Relaxed crystal structures

YVGe (I4/mmm), relaxed in r2SCAN:
{"group": "I4/mmm", "cell": {"a": 4.064, "c": 14.878}, "sites": [["V", "4c", 0, 0.5, 0], ["Y", "4e", 0, 0, 0.3337], ["Ge", "4e", 0, 0, 0.1225]]}

YScV2Ge2 (I4mm), relaxed in r2SCAN:
{"group": "I4mm", "cell": {"a": 3.966, "c": 14.651}, "sites": [["V", "4b", 0, 0.5, 0], ["Y", "2a", 0, 0, 0.3262], ["Sc", "2a", 0, 0, 0.6599], ["Ge", "2a", 0, 0, 0.1247], ["Ge", "2a", 0, 0, 0.8745]]}

Sc2V2SnGe (I4mm), relaxed in r2SCAN:
{"group": "I4mm", "cell": {"a": 3.996, "c": 14.577}, "sites": [["V", "4b", 0, 0.5, 0], ["Sc", "2a", 0, 0, 0.3229], ["Sc", "2a", 0, 0, 0.657], ["Ge", "2a", 0, 0, 0.1257], ["Sn", "2a", 0, 0, 0.8621]]}

GdScV2Ge2 (I4mm), relaxed in r2SCAN:
{"group": "I4mm", "cell": {"a": 3.966, "c": 14.806}, "sites": [["V", "4b", 0, 0.5, 0], ["Gd", "2a", 0, 0, 0.3247], ["Sc", "2a", 0, 0, 0.6588], ["Ge", "2a", 0, 0, 0.1231], ["Ge", "2a", 0, 0, 0.8769]]}

YScV2Ge2 (P4/nmm), relaxed in r2SCAN:
{"group": "P4/nmm", "origin": 2, "cell": {"a": 3.969, "c": 14.577}, "sites": [["V", "4f", 0.75, 0.25, 0.2596], ["Y", "2c", 0.25, 0.25, 0.9159], ["Sc", "2c", 0.25, 0.25, 0.5805], ["Ge", "2c", 0.25, 0.25, 0.1336], ["Ge", "2c", 0.25, 0.25, 0.3848]]}

Tm3ScV4Ge4 (P4mm), relaxed in r2SCAN:
{"group": "P4mm", "cell": {"a": 3.974, "c": 14.574}, "sites": [["V", "2c", 0.5, 0, 0], ["V", "2c", 0.5, 0, 0.5055], ["Ge", "1a", 0, 0, 0.1266], ["Ge", "1a", 0, 0, 0.8746], ["Ge", "1b", 0.5, 0.5, 0.3791], ["Ge", "1b", 0.5, 0.5, 0.6322], ["Tm", "1b", 0.5, 0.5, 0.1699], ["Sc", "1b", 0.5, 0.5, 0.8388], ["Tm", "1a", 0, 0, 0.3364], ["Tm", "1a", 0, 0, 0.6742]]}

Lu3ScV4Ge4 (P4mm), relaxed in r2SCAN:
{"group": "P4mm", "cell": {"a": 3.951, "c": 14.497}, "sites": [["V", "2c", 0.5, 0, 0], ["V", "2c", 0.5, 0, 0.5043], ["Ge", "1a", 0, 0, 0.1276], ["Ge", "1a", 0, 0, 0.8735], ["Ge", "1b", 0.5, 0.5, 0.3769], ["Ge", "1b", 0.5, 0.5, 0.6321], ["Lu", "1b", 0.5, 0.5, 0.1701], ["Sc", "1b", 0.5, 0.5, 0.837], ["Lu", "1a", 0, 0, 0.3348], ["Lu", "1a", 0, 0, 0.6733]]}

LuVGe (I4/mmm), relaxed in PBEsol:
{"group": "I4/mmm", "cell": {"a": 3.797, "c": 14.809}, "sites": [["V", "4c", 0, 0.5, 0], ["Lu", "4e", 0, 0, 0.3261], ["Ge", "4e", 0, 0, 0.1216]]}
